Relaxed surfaces of ZrGa2 (P63/mmc)

Miller indices refer to the conventional cell with roughly a = 5.3 Å, c = 8.7 Å. A slab's termination, or an adsorbate's site, needn't be the most stable one. Unless it was free, the lattice is the bulk crystal's, which may come from another functional.

A (11-20) slab with H added as an adsorbate (32 Ga, 1 H and 16 Zr atoms), relaxed in r2SCAN with the first 26 atoms held:
49
Lattice="8.7218 0 0 0 9.0032 0 0 0 25.314" pbc="T T F"
Ga 2.18 4.081 6.342
Ga 6.541 4.922 6.342
Ga 2.18 1.608 7.293
Ga 6.541 7.395 7.293
Ga 0 0 7.513
Ga 4.361 0 7.513
Zr 4.863 3.019 7.571
Zr 8.22 3.019 7.571
Zr 0.502 5.985 7.571
Zr 3.859 5.985 7.571
Ga 6.541 0.761 8.657
Ga 2.18 8.242 8.657
Ga 2.18 3.664 8.822
Ga 6.541 5.34 8.822
Zr 0.59 1.508 10.114
Zr 3.771 1.508 10.114
Ga 6.541 2.93 10.072
Ga 0 4.502 10.145
Ga 4.361 4.502 10.145
Ga 2.18 6.074 10.072
Zr 4.951 7.495 10.114
Zr 8.132 7.495 10.114
Ga 6.541 0.744 11.281
Ga 2.18 8.259 11.281
Ga 2.18 3.758 11.533
Ga 6.541 5.245 11.533
Ga 4.363 0.003 12.685
Ga 8.72 0.003 12.685
Ga 2.18 1.571 12.744
Zr 4.94 2.996 12.715
Zr 8.143 2.996 12.715
Zr 0.58 6.022 12.68
Zr 3.781 6.022 12.68
Ga 6.541 7.427 12.759
Ga 6.541 0.844 13.999
Ga 2.18 8.145 14.01
Ga 2.18 3.791 14.088
Ga 6.541 5.255 14.169
Zr 0.563 1.465 15.277
Zr 3.798 1.465 15.277
Ga 4.362 4.499 15.298
Ga 8.72 4.499 15.298
Zr 4.851 7.495 15.263
Zr 8.231 7.495 15.263
Ga 2.18 6.043 15.527
Ga 6.541 2.87 15.557
H 2.18 2.062 16.261
Ga 6.541 0.394 16.467
Ga 2.18 8.439 16.5

A (11-20) slab with H added as an adsorbate (32 Ga, 1 H and 16 Zr atoms), relaxed in r2SCAN with the first 26 atoms held:
49
Lattice="8.7218 0 0 0 9.0032 0 0 0 25.314" pbc="T T F"
Ga 2.18 4.081 6.342
Ga 6.541 4.922 6.342
Ga 2.18 1.608 7.293
Ga 6.541 7.395 7.293
Ga 0 0 7.513
Ga 4.361 0 7.513
Zr 4.863 3.019 7.571
Zr 8.22 3.019 7.571
Zr 0.502 5.985 7.571
Zr 3.859 5.985 7.571
Ga 6.541 0.761 8.657
Ga 2.18 8.242 8.657
Ga 2.18 3.664 8.822
Ga 6.541 5.34 8.822
Zr 0.59 1.508 10.114
Zr 3.771 1.508 10.114
Ga 6.541 2.93 10.072
Ga 0 4.502 10.145
Ga 4.361 4.502 10.145
Ga 2.18 6.074 10.072
Zr 4.951 7.495 10.114
Zr 8.132 7.495 10.114
Ga 6.541 0.744 11.281
Ga 2.18 8.259 11.281
Ga 2.18 3.758 11.533
Ga 6.541 5.245 11.533
Ga 0.002 0.002 12.674
Ga 4.362 0 12.678
Ga 2.181 1.577 12.747
Zr 4.95 2.991 12.704
Zr 8.144 2.992 12.699
Zr 0.577 6.01 12.695
Zr 3.768 6.012 12.709
Ga 6.54 7.425 12.749
Ga 6.558 0.844 13.999
Ga 2.173 8.166 14.001
Ga 2.183 3.736 14.176
Ga 6.525 5.25 14.17
Zr 3.874 1.517 15.246
Zr 8.204 7.51 15.239
Zr 0.513 1.477 15.265
Ga 4.354 4.497 15.35
Ga 8.715 4.494 15.311
Zr 4.856 7.485 15.253
Ga 6.552 2.883 15.545
Ga 2.162 6.109 15.508
Ga 6.448 0.405 16.466
Ga 2.358 8.601 16.5
H 0.481 8.832 16.474

A (11-20) slab with H added as an adsorbate (32 Ga, 1 H and 16 Zr atoms), relaxed in r2SCAN with the first 26 atoms held:
49
Lattice="8.7218 0 0 0 9.0032 0 0 0 25.314" pbc="T T F"
Ga 2.18 4.081 6.342
Ga 6.541 4.922 6.342
Ga 2.18 1.608 7.293
Ga 6.541 7.395 7.293
Ga 0 0 7.513
Ga 4.361 0 7.513
Zr 4.863 3.019 7.571
Zr 8.22 3.019 7.571
Zr 0.502 5.985 7.571
Zr 3.859 5.985 7.571
Ga 6.541 0.761 8.657
Ga 2.18 8.242 8.657
Ga 2.18 3.664 8.822
Ga 6.541 5.34 8.822
Zr 0.59 1.508 10.114
Zr 3.771 1.508 10.114
Ga 6.541 2.93 10.072
Ga 0 4.502 10.145
Ga 4.361 4.502 10.145
Ga 2.18 6.074 10.072
Zr 4.951 7.495 10.114
Zr 8.132 7.495 10.114
Ga 6.541 0.744 11.281
Ga 2.18 8.259 11.281
Ga 2.18 3.758 11.533
Ga 6.541 5.245 11.533
Ga 0 0 12.666
Ga 4.361 0 12.659
Ga 2.174 1.58 12.733
Zr 4.928 2.981 12.688
Zr 8.123 2.992 12.735
Zr 0.599 6.012 12.735
Zr 3.794 6.022 12.688
Ga 6.548 7.423 12.733
Ga 6.527 0.791 13.98
Ga 2.194 8.212 13.98
Ga 2.235 3.726 14.177
Ga 6.487 5.277 14.177
Zr 0.489 1.447 15.231
Zr 3.847 1.473 15.236
Ga 0 4.502 15.203
Zr 4.875 7.53 15.236
Zr 8.233 7.556 15.231
Ga 6.459 2.85 15.399
Ga 4.361 4.502 15.368
Ga 2.263 6.154 15.399
Ga 6.55 0.447 16.475
Ga 2.172 8.556 16.475
H 0 4.502 16.77

A (11-20) slab (32 Ga and 16 Zr atoms), relaxed in r2SCAN with the first 26 atoms held:
48
Lattice="8.7218 0 0 0 9.0032 0 0 0 25.314" pbc="T T F"
Ga 2.18 4.081 6.342
Ga 6.541 4.922 6.342
Ga 2.18 1.608 7.293
Ga 6.541 7.395 7.293
Ga 0 0 7.513
Ga 4.361 0 7.513
Zr 4.863 3.019 7.571
Zr 8.22 3.019 7.571
Zr 0.502 5.985 7.571
Zr 3.859 5.985 7.571
Ga 6.541 0.761 8.657
Ga 2.18 8.242 8.657
Ga 2.18 3.664 8.822
Ga 6.541 5.34 8.822
Zr 0.59 1.508 10.114
Zr 3.771 1.508 10.114
Ga 6.541 2.93 10.072
Ga 0 4.502 10.145
Ga 4.361 4.502 10.145
Ga 2.18 6.074 10.072
Zr 4.951 7.495 10.114
Zr 8.132 7.495 10.114
Ga 6.541 0.744 11.281
Ga 2.18 8.259 11.281
Ga 2.18 3.758 11.533
Ga 6.541 5.245 11.533
Ga 4.362 -0.001 12.675
Ga 8.721 -0.001 12.675
Ga 2.18 1.572 12.742
Zr 4.946 2.993 12.701
Zr 8.137 2.993 12.701
Zr 0.585 6.01 12.701
Zr 3.776 6.01 12.701
Ga 6.541 7.429 12.747
Ga 6.541 0.843 14
Ga 2.18 8.162 13.996
Ga 2.18 3.737 14.164
Ga 6.541 5.257 14.163
Zr 0.504 1.479 15.243
Zr 3.857 1.479 15.243
Zr 4.863 7.517 15.248
Zr 8.219 7.517 15.248
Ga 0.002 4.498 15.292
Ga 4.359 4.498 15.292
Ga 2.18 6.106 15.53
Ga 6.541 2.892 15.551
Ga 6.541 0.416 16.478
Ga 2.18 8.578 16.473

A (0001) slab (16 Ga and 8 Zr atoms), relaxed in r2SCAN with the first 12 atoms held:
24
Lattice="5.198 0 0 -2.599 4.5016 0 0 0 30.8372" pbc="T T F"
Zr 0 3.001 11.861
Ga 0 0 12.435
Zr 2.599 1.501 13.009
Ga 0 1.548 14.615
Ga -1.258 3.728 14.615
Ga 1.258 3.728 14.615
Zr 2.599 1.501 16.222
Ga 0 0 16.796
Zr 0 3.001 17.37
Ga 1.341 0.774 18.976
Ga 3.857 0.774 18.976
Ga 2.599 2.954 18.976
Zr 2.599 1.501 7.645
Ga 0 0 7.719
Zr 0 3.001 8.777
Ga 1.327 0.766 10.202
Ga 3.871 0.766 10.202
Ga 2.599 2.969 10.202
Zr 0 3.001 20.545
Ga 0 0 21.112
Zr 2.599 1.501 21.826
Ga 0 1.54 23.256
Ga -1.265 3.732 23.256
Ga 1.265 3.732 23.256

A (10-10) slab (24 Ga and 12 Zr atoms), relaxed in r2SCAN:
36
Lattice="5.198 0 0 0 8.7218 0 0 0 27.099" pbc="T T F"
Ga 2.599 6.541 7.249
Zr 0 5.003 7.702
Zr 0 8.08 7.702
Ga 1.206 2.18 8.102
Ga 3.992 2.18 8.102
Ga 2.599 0.012 8.965
Ga 2.599 4.349 8.965
Ga 1.28 6.541 9.823
Ga 3.918 6.541 9.823
Zr 0 0.575 10.526
Ga 2.599 2.18 10.508
Zr 0 3.786 10.526
Ga 0 6.541 12.009
Zr 2.599 4.956 12.079
Zr 2.599 8.127 12.079
Ga 1.345 2.18 12.736
Ga 3.853 2.18 12.736
Ga 0 0 13.549
Ga 0 4.361 13.549
Ga 1.345 6.541 14.363
Ga 3.853 6.541 14.363
Zr 2.599 0.595 15.02
Zr 2.599 3.766 15.02
Ga 0 2.18 15.09
Zr 0 4.936 16.573
Ga 2.599 6.541 16.591
Zr 0 8.147 16.573
Ga 1.28 2.18 17.276
Ga 3.918 2.18 17.276
Ga 2.599 4.372 18.134
Ga 2.599 8.71 18.134
Ga 1.206 6.541 18.997
Ga 3.992 6.541 18.997
Zr 0 0.642 19.397
Zr 0 3.719 19.397
Ga 2.599 2.18 19.85

A (11-20) slab (32 Ga and 16 Zr atoms), relaxed in r2SCAN:
48
Lattice="8.7218 0 0 0 9.0032 0 0 0 25.314" pbc="T T F"
Ga 2.18 4.081 7.592
Ga 6.541 4.923 7.592
Ga 2.18 1.608 8.543
Ga 6.541 7.395 8.543
Ga 0 0 8.763
Ga 4.361 0 8.763
Zr 4.863 3.019 8.821
Zr 8.22 3.019 8.821
Zr 0.502 5.985 8.821
Zr 3.859 5.985 8.821
Ga 6.541 0.761 9.907
Ga 2.18 8.242 9.907
Ga 2.18 3.664 10.072
Ga 6.541 5.339 10.072
Ga 6.541 2.93 11.322
Ga 2.18 6.074 11.322
Zr 0.59 1.508 11.364
Zr 3.771 1.508 11.364
Ga 0 4.502 11.395
Ga 4.361 4.502 11.395
Zr 4.951 7.495 11.364
Zr 8.132 7.495 11.364
Ga 6.541 0.744 12.531
Ga 2.18 8.26 12.531
Ga 2.18 3.758 12.783
Ga 6.541 5.245 12.783
Ga 0 0 13.919
Ga 4.361 0 13.919
Ga 2.18 1.572 13.992
Zr 4.951 2.993 13.95
Zr 8.132 2.993 13.95
Zr 0.59 6.01 13.95
Zr 3.771 6.01 13.95
Ga 6.541 7.431 13.992
Ga 6.541 0.838 15.242
Ga 2.18 8.165 15.242
Ga 2.18 3.741 15.407
Ga 6.541 5.262 15.407
Zr 0.502 1.483 16.493
Zr 3.859 1.483 16.493
Zr 4.863 7.52 16.493
Zr 8.22 7.52 16.493
Ga 0 4.502 16.551
Ga 4.361 4.502 16.551
Ga 6.541 2.893 16.771
Ga 2.18 6.11 16.771
Ga 6.541 0.421 17.722
Ga 2.18 8.582 17.722

A (10-11) slab (48 Ga and 24 Zr atoms), relaxed in r2SCAN:
72
Lattice="10.1533 0 0 -2.6611 10.0497 0 0 0 27.0006" pbc="T T F"
Ga 1.751 1.868 7.707
Ga -0.209 9.289 7.707
Ga 7.394 10.015 7.773
Ga 1.242 4.247 7.984
Ga 0.525 6.969 7.977
Ga -1.101 5.086 8.46
Zr 4.106 3.877 8.572
Zr 2.814 8.703 8.565
Ga 6.448 1.718 8.83
Ga 5.063 6.712 8.877
Zr 9.309 2.38 9.111
Zr 7.949 7.565 9.125
Ga 3.828 1.008 9.269
Ga 2.217 5.967 9.714
Ga 1.324 0.349 9.941
Zr 6.841 4.5 9.936
Zr 5.577 9.538 9.912
Zr 1.945 3.157 10.63
Zr 0.604 8.277 10.631
Ga 5.574 0.098 11.177
Ga 4.866 2.659 11.174
Ga 4.268 5.137 11.199
Ga 3.617 7.711 11.201
Ga 7.42 1.98 11.435
Ga 6.143 6.984 11.441
Ga -0.744 3.917 11.548
Ga -1.339 6.28 11.549
Ga -0.145 1.268 11.8
Ga -2.145 8.882 11.809
Zr 2.929 0.775 12.49
Zr 1.615 5.808 12.572
Zr 6.665 4.448 13.08
Zr 5.329 9.483 13.101
Ga 3.67 3.699 13.201
Ga 2.362 8.653 13.201
Ga 1.076 2.997 13.497
Ga -0.237 7.979 13.504
Ga 8.631 2.323 13.8
Ga 7.322 7.277 13.8
Zr 5.663 1.494 13.9
Zr 4.327 6.528 13.921
Zr -0.775 5.169 14.429
Zr 0.571 0.152 14.511
Ga 2.984 2.095 15.192
Ga 0.984 9.708 15.2
Ga 2.178 4.696 15.452
Ga 1.583 7.059 15.452
Ga 4.85 3.992 15.56
Ga 3.572 8.996 15.566
Ga 8.08 0.829 15.823
Ga 7.375 3.265 15.8
Ga 6.725 5.84 15.802
Ga 6.126 8.318 15.826
Zr 0.235 2.7 16.37
Zr -1.106 7.819 16.371
Ga 2.176 0.577 17.06
Zr 5.416 1.438 17.089
Zr 4.152 6.477 17.064
Ga 8.776 5.01 17.287
Ga 7.165 9.969 17.732
Zr 3.044 3.412 17.875
Zr 1.684 8.596 17.89
Ga 5.93 4.265 18.124
Ga 4.544 9.259 18.171
Zr 8.178 2.274 18.435
Zr 6.887 7.1 18.429
Ga 1.94 5.891 18.54
Ga 0.314 4.008 19.024
Ga -0.403 6.73 19.017
Ga 3.598 0.961 19.228
Ga 1.048 1.687 19.294
Ga -0.912 9.108 19.294

A (10-13) slab (40 Ga and 20 Zr atoms), relaxed in r2SCAN with the first 24 atoms held:
60
Lattice="5.198 0 0 2.599 16.0764 0 0 0 26.5511" pbc="T T F"
Zr 2.599 8.67 11.061
Ga 3.94 11.412 11.202
Ga 6.457 11.412 11.202
Zr 5.198 14.194 11.317
Ga 5.198 7.098 11.393
Zr 0 0.001 11.468
Ga 1.258 2.783 11.583
Ga 3.94 2.783 11.583
Zr 2.599 5.526 11.724
Ga 5.198 9.581 12.384
Ga 2.599 13.245 12.614
Ga 2.599 0.833 12.843
Zr 5.198 4.888 13.503
Ga 1.341 7.63 13.644
Ga 3.857 7.63 13.644
Ga 2.599 3.316 13.835
Zr 2.599 10.413 13.76
Zr 5.198 12.296 13.91
Ga 3.94 15.078 14.025
Ga 6.457 15.078 14.025
Zr 5.198 1.744 14.167
Ga 2.599 5.799 14.827
Ga 5.198 9.464 15.056
Ga 2.599 13.128 15.285
Ga 2.599 1.508 7.665
Ga 5.198 4.553 7.896
Ga 2.599 8.649 8.042
Ga 3.896 15.344 8.614
Ga 6.5 15.344 8.614
Ga 2.599 11.011 8.73
Zr 5.198 12.557 8.8
Zr 5.198 1.893 8.873
Zr 2.599 3.913 9.049
Ga 1.327 6.629 9.015
Ga 3.871 6.629 9.015
Zr 5.198 9.321 9.228
Ga 2.599 13.494 9.881
Ga 2.599 0.931 10.222
Ga 5.198 4.662 10.465
Zr 2.599 1.134 15.948
Ga 1.24 3.766 16.102
Ga 3.958 3.766 16.102
Zr 5.198 6.575 16.19
Zr 2.599 8.549 16.333
Ga 2.599 15.705 16.281
Ga 3.876 11.307 16.484
Ga 6.52 11.307 16.484
Zr 5.198 14.035 16.574
Ga 5.198 2.002 17.727
Ga 2.599 5.535 17.675
Ga 5.198 9.334 17.811
Zr 2.599 13.331 18.29
Zr 2.599 2.729 18.507
Zr 5.198 4.78 18.649
Ga 3.974 15.909 18.584
Ga 6.422 15.909 18.584
Ga 1.299 7.416 18.905
Ga 3.899 7.416 18.905
Zr 2.599 10.223 18.857
Ga 5.198 11.998 18.855

A (11-22) slab (40 Ga and 20 Zr atoms), relaxed in r2SCAN:
60
Lattice="9.0032 0 0 0 10.1533 0 0 0 26.1629" pbc="T T F"
Ga 2.95 0.634 7.725
Ga 0.693 0.035 8.349
Zr 7.477 1.949 8.439
Ga 8.437 4.864 8.42
Zr 6.04 6.902 8.43
Ga 5.219 9.898 8.399
Ga 3.524 5.26 8.461
Ga 4.495 2.409 8.586
Ga 0.164 7.355 8.573
Zr 1.543 2.895 8.978
Zr 3.005 8.055 8.96
Ga 6.061 4.319 9.541
Ga 7.467 9.293 9.524
Zr 1.518 5.645 10.588
Zr 2.971 0.567 10.665
Ga 8.997 1.066 10.813
Ga 3.765 3.601 10.837
Ga 8.199 3.719 10.769
Ga 4.527 6.139 10.822
Ga 0.75 8.668 10.826
Ga 5.287 8.785 10.761
Zr 6.033 1.595 11.103
Zr 7.497 6.689 11.131
Ga 1.551 2.964 11.959
Ga 2.946 8.019 11.967
Zr 6.004 4.315 12.795
Zr 7.485 9.407 12.781
Ga 3.728 2.337 13.068
Ga 8.234 2.25 13.097
Ga 0 4.831 13.081
Ga 5.275 7.325 13.095
Ga 0.769 7.412 13.066
Ga 4.502 9.908 13.081
Zr 1.518 0.255 13.382
Zr 2.999 5.347 13.368
Ga 6.057 1.643 14.196
Ga 7.452 6.698 14.204
Zr 1.507 2.973 15.032
Zr 2.97 8.067 15.06
Ga 8.253 0.994 15.337
Ga 4.476 3.523 15.341
Ga 5.238 6.061 15.326
Ga 3.716 0.877 15.401
Ga 0.805 5.943 15.394
Ga 0.007 8.596 15.35
Zr 6.033 9.095 15.498
Zr 7.485 4.017 15.575
Ga 1.536 0.369 16.639
Ga 2.942 5.343 16.622
Zr 5.999 1.607 17.203
Zr 7.46 6.767 17.185
Ga 8.839 2.307 17.589
Ga 4.509 7.253 17.577
Zr 2.964 2.76 17.733
Ga 5.479 4.402 17.702
Ga 0.566 4.798 17.743
Zr 1.526 7.713 17.724
Ga 8.31 9.626 17.814
Ga 3.784 9.917 17.764
Ga 6.053 9.028 18.438

A (11-21) slab (40 Ga and 20 Zr atoms), relaxed in r2SCAN with the first 21 atoms held:
60
Lattice="9.0032 0 0 4.5016 9.1008 0 0 0 27.4145" pbc="T T F"
Zr 3.001 2.145 11.656
Ga 9.003 2.695 11.82
Zr 6.002 3.245 11.983
Ga 5.276 0.246 12.403
Ga 10.551 4.784 12.442
Ga 0.774 0.222 12.482
Zr 6.002 6.324 12.901
Ga 9.003 6.874 13.065
Zr 12.004 7.424 13.229
Ga 3.728 4.425 13.648
Ga 8.229 4.402 13.727
Ga 7.455 8.964 13.688
Zr 7.503 1.403 14.146
Ga 4.502 1.953 14.31
Zr 1.501 2.503 14.474
Ga 6.049 4.042 14.933
Ga 5.276 8.604 14.894
Ga 9.777 8.581 14.972
Zr 10.504 5.582 15.392
Ga 4.502 6.132 15.556
Zr 7.503 6.682 15.72
Ga 9.442 1.578 7.55
Zr 6.046 7.807 8.071
Ga 9.099 8.28 8.074
Zr 12.001 8.851 8.407
Ga 2.907 1.266 8.508
Ga 3.558 6.075 8.492
Ga 8.446 5.857 8.605
Zr 7.517 2.888 9.224
Ga 4.422 3.392 9.26
Zr 10.518 3.947 9.463
Ga 6.051 5.474 9.738
Ga 0.836 0.967 9.944
Ga 5.24 0.991 9.857
Zr 10.526 7.026 10.464
Ga 4.531 7.533 10.591
Zr 7.504 8.169 10.779
Ga 8.186 5.207 11.101
Ga 7.438 0.602 11.195
Ga 3.766 5.084 11.174
Ga 8.236 3.75 16.209
Ga 11.941 8.222 16.171
Ga 3.744 3.625 16.296
Zr 2.982 0.673 16.588
Ga 9.004 1.279 16.781
Zr 6.036 1.789 16.854
Ga 5.33 7.85 17.444
Ga 9.764 7.827 17.529
Ga 10.571 3.344 17.557
Zr 6.034 4.843 17.977
Ga 8.937 5.431 18.114
Zr 3.005 5.965 18.125
Ga 8.263 2.834 18.944
Ga 3.804 3.111 18.85
Ga 7.381 7.482 18.896
Zr 7.505 0.008 18.976
Ga 4.412 0.542 19.15
Zr 1.503 0.956 19.305
Ga 6.02 2.353 19.806
Ga 4.901 7.253 19.852

A (10-12) slab (32 Ga and 16 Zr atoms), relaxed in r2SCAN:
48
Lattice="5.198 0 0 0 12.5351 0 0 0 27.3092" pbc="T T F"
Ga 1.301 0.981 7.847
Ga 3.897 0.981 7.847
Zr 0 3.591 7.78
Ga 0 6.544 8.271
Zr 2.599 10.722 8.461
Ga 0 9.056 8.616
Ga 2.599 2.946 8.922
Ga 0 11.841 9.345
Zr 2.599 7.624 9.497
Ga 1.238 5.015 9.994
Ga 3.96 5.015 9.994
Zr 0 2.239 10.44
Zr 2.599 0.232 10.654
Ga 1.313 10.004 10.96
Ga 3.885 10.004 10.96
Zr 0 7.363 11.451
Ga 2.599 3.261 11.587
Ga 2.599 5.886 12.078
Ga 0 12.111 12.06
Ga 2.599 8.531 12.573
Zr 0 4.393 12.749
Ga 1.34 1.669 13.125
Ga 3.858 1.669 13.125
Zr 2.599 11.47 13.559
Zr 0 9.571 13.75
Ga 1.259 6.837 14.184
Ga 3.939 6.837 14.184
Zr 2.599 4.113 14.56
Ga 0 12.51 14.736
Ga 0 2.62 15.232
Ga 2.599 8.93 15.249
Ga 0 5.245 15.722
Zr 2.599 1.143 15.858
Ga 1.286 11.037 16.349
Ga 3.912 11.037 16.349
Zr 0 8.274 16.656
Zr 2.599 6.267 16.869
Ga 1.361 3.491 17.315
Ga 3.837 3.491 17.315
Zr 0 0.882 17.812
Ga 2.599 9.2 17.964
Ga 0 5.56 18.388
Ga 2.599 11.985 18.693
Zr 0 10.319 18.848
Ga 2.599 1.962 19.038
Zr 2.599 4.915 19.529
Ga 1.298 7.525 19.462
Ga 3.9 7.525 19.462

A (21-30) slab (56 Ga and 28 Zr atoms), relaxed in r2SCAN:
84
Lattice="8.7218 0 0 0 13.7526 0 0 0 26.343" pbc="T T F"
Ga 2.18 11.338 7.535
Ga 6.541 5.628 7.651
Zr 4.943 12.784 7.744
Zr 8.139 12.784 7.744
Ga 2.18 4.789 7.786
Ga 6.541 1.503 8.091
Ga 6.541 8.23 8.142
Ga 4.363 9.865 8.096
Ga 8.72 9.865 8.096
Ga 2.18 13.571 8.549
Zr 0.501 6.889 8.677
Zr 3.86 6.889 8.677
Ga 6.541 10.807 9.132
Ga 2.18 2.546 9.155
Zr 4.923 3.921 9.202
Zr 8.16 3.921 9.202
Ga 2.18 9.316 9.35
Ga 0.027 1.027 9.727
Ga 4.334 1.027 9.727
Ga 6.541 6.47 10.01
Ga 6.541 13.234 10.092
Ga 2.18 4.822 10.303
Zr 0.575 11.815 10.38
Zr 3.786 11.815 10.38
Ga 6.541 1.974 10.905
Zr 4.96 8.832 10.928
Zr 8.123 8.832 10.928
Ga 2.18 7.427 11.11
Ga 2.18 0.509 11.174
Ga 0.003 5.881 11.474
Ga 4.358 5.881 11.474
Ga 6.541 4.356 11.742
Ga 6.541 11.299 11.698
Ga 2.18 9.785 11.94
Zr 0.585 2.932 12.015
Zr 3.776 2.932 12.015
Zr 4.948 -0.001 12.631
Zr 8.135 -0.001 12.631
Ga 6.541 6.891 12.665
Ga 2.18 5.401 12.943
Ga 2.18 12.337 12.867
Ga 0 10.806 13.171
Ga 4.361 10.806 13.171
Ga 6.541 2.457 13.4
Ga 6.541 9.274 13.476
Ga 2.18 0.967 13.678
Zr 0.587 7.86 13.711
Zr 3.774 7.86 13.711
Zr 4.946 4.926 14.328
Zr 8.137 4.926 14.328
Ga 6.541 11.827 14.403
Ga 2.18 3.503 14.601
Ga 2.18 10.312 14.645
Ga 4.364 1.977 14.869
Ga 8.718 1.977 14.869
Ga 6.541 0.431 15.233
Ga 6.541 7.349 15.169
Ga 2.18 5.884 15.438
Zr 0.599 12.779 15.415
Zr 3.762 12.779 15.415
Ga 6.541 3.037 16.04
Zr 4.936 9.796 15.963
Zr 8.146 9.796 15.963
Ga 2.18 1.389 16.333
Ga 2.18 8.377 16.251
Ga 4.388 6.832 16.616
Ga 8.695 6.832 16.616
Ga 6.541 12.295 16.993
Zr 0.562 3.938 17.141
Zr 3.799 3.938 17.141
Ga 6.541 5.312 17.188
Ga 2.18 10.804 17.211
Zr 4.862 0.97 17.666
Zr 8.221 0.97 17.666
Ga 6.541 8.04 17.794
Ga 0.002 11.746 18.247
Ga 4.359 11.746 18.247
Ga 2.18 13.381 18.201
Ga 2.18 6.355 18.252
Ga 6.541 3.07 18.557
Zr 0.582 8.827 18.599
Zr 3.779 8.827 18.599
Ga 2.18 2.23 18.692
Ga 6.541 10.273 18.808

A (20-21) slab (40 Ga and 20 Zr atoms), relaxed in r2SCAN with the first 20 atoms held:
60
Lattice="5.198 0 0 2.599 18.0151 0 0 0 25.3903" pbc="T T F"
Zr 5.198 7.139 10.845
Ga 2.599 3.098 11.352
Zr 2.599 17.071 11.859
Ga 3.94 9.625 12.237
Ga 6.457 9.625 12.237
Zr 5.198 12.474 12.222
Ga 2.599 0.6 12.306
Ga 2.599 7.32 12.442
Ga 1.258 5.016 12.646
Ga 3.94 5.016 12.646
Ga 2.599 14.041 12.578
Zr 5.198 2.167 12.662
Zr 5.198 15.585 13.025
Ga 2.599 11.543 13.532
Zr 5.198 7.501 14.038
Ga 1.341 0.055 14.417
Ga 3.857 0.055 14.417
Zr 2.599 2.904 14.401
Ga 2.599 9.045 14.485
Ga 2.599 15.765 14.621
Zr 2.599 0.233 7.683
Ga 5.198 1.703 7.68
Ga 3.825 10.695 7.777
Ga 6.575 10.695 7.779
Ga 5.197 15.326 7.887
Zr 2.598 13.597 7.965
Ga 1.285 6.038 8.188
Ga 3.916 6.037 8.187
Ga 5.199 8.364 8.161
Zr 2.599 3.22 8.387
Zr 2.6 16.682 8.788
Ga 5.198 12.675 9.019
Zr 2.6 8.596 9.567
Ga 1.233 1.185 10.012
Ga 3.965 1.186 10.012
Zr 5.199 4.04 10.014
Ga 5.198 10.186 10.091
Ga 2.6 5.636 10.336
Ga 5.199 16.85 10.265
Zr 2.599 11.734 10.422
Ga 3.876 14.562 10.432
Ga 6.521 14.562 10.432
Zr 5.198 10.612 14.713
Ga 5.198 4.441 14.783
Ga 3.964 13.412 14.917
Ga 6.432 13.412 14.916
Zr 2.598 6.059 15.366
Ga 5.198 1.932 15.816
Zr 5.198 15.96 16.09
Zr 2.599 11.332 16.574
Ga 5.197 6.239 16.717
Ga 1.311 8.561 16.658
Ga 3.885 8.559 16.659
Zr 2.599 1.019 16.891
Ga 2.6 17.344 16.959
Ga 1.372 3.889 17.092
Ga 3.823 3.891 17.09
Zr 2.599 14.448 17.226
Ga 5.199 13.14 17.412
Ga 5.196 10.586 17.58

A (11-23) slab (48 Ga and 24 Zr atoms), relaxed in r2SCAN with the first 27 atoms held:
72
Lattice="9.0032 0 0 4.5016 11.6989 0 0 0 26.2432" pbc="T T F"
Ga 9.003 9.753 10.993
Ga 3.728 0.574 11.447
Zr 6.002 10.181 11.375
Ga 8.229 0.519 11.508
Ga 2.954 6.396 11.477
Zr 6.002 2.61 11.579
Ga 9.003 3.038 11.962
Zr 3.001 3.466 12.344
Ga 9.777 5.557 12.415
Ga 10.551 11.379 12.446
Ga 5.276 5.502 12.476
Zr 7.503 7.593 12.548
Ga 4.502 8.021 12.93
Zr 10.504 8.449 13.313
Ga 7.455 4.664 13.415
Ga 8.229 10.486 13.445
Ga 12.731 10.54 13.384
Zr 1.501 0.878 13.517
Ga 4.502 1.306 13.899
Zr 7.503 1.734 14.282
Ga 5.276 3.825 14.353
Ga 9.777 3.77 14.414
Ga 6.049 9.647 14.384
Zr 3.001 5.861 14.485
Ga 9.003 6.289 14.868
Zr 6.002 6.717 15.251
Ga 8.229 8.808 15.322
Ga 8.311 4.157 7.521
Ga 3.522 4.408 7.554
Zr 1.326 2.104 7.689
Zr 6.002 5.969 7.825
Ga 11.938 9.919 7.765
Ga 9.167 6.47 8.071
Ga 5.193 8.901 8.398
Ga 9.695 9.206 8.35
Ga 6.01 3.291 8.507
Zr 2.986 7.024 8.551
Zr 7.411 10.991 8.781
Ga 4.586 11.486 8.901
Ga 3.801 2.034 9.081
Zr 6.063 0.203 9.424
Ga 7.453 8.099 9.393
Ga 8.15 2.383 9.499
Zr 10.497 4.296 9.688
Ga 4.462 4.697 10.051
Zr 7.472 5.263 10.434
Ga 1.591 1.446 10.5
Ga 5.268 7.338 10.45
Ga 9.758 7.261 10.514
Zr 11.984 9.313 10.684
Ga 2.976 2.945 15.336
Ga 3.719 8.656 15.412
Zr 10.522 10.782 15.427
Ga 4.449 11.254 15.866
Zr 3.011 0.004 16.148
Ga 0.784 2.002 16.233
Ga 5.352 1.941 16.379
Zr 7.458 4.066 16.541
Ga 10.542 7.912 16.496
Ga 4.415 4.571 16.993
Zr 10.545 4.965 17.141
Zr 5.989 9.064 17.34
Ga 8.244 6.844 17.447
Ga 3.804 7.149 17.516
Ga 7.499 1.177 17.567
Ga 8.833 9.547 17.785
Zr 11.944 10.067 18.057
Zr 3.045 2.232 18.164
Ga 6.046 6.116 18.215
Ga 5.144 0.171 18.327
Ga 0.967 0.065 18.358
Ga 9.283 2.859 18.61
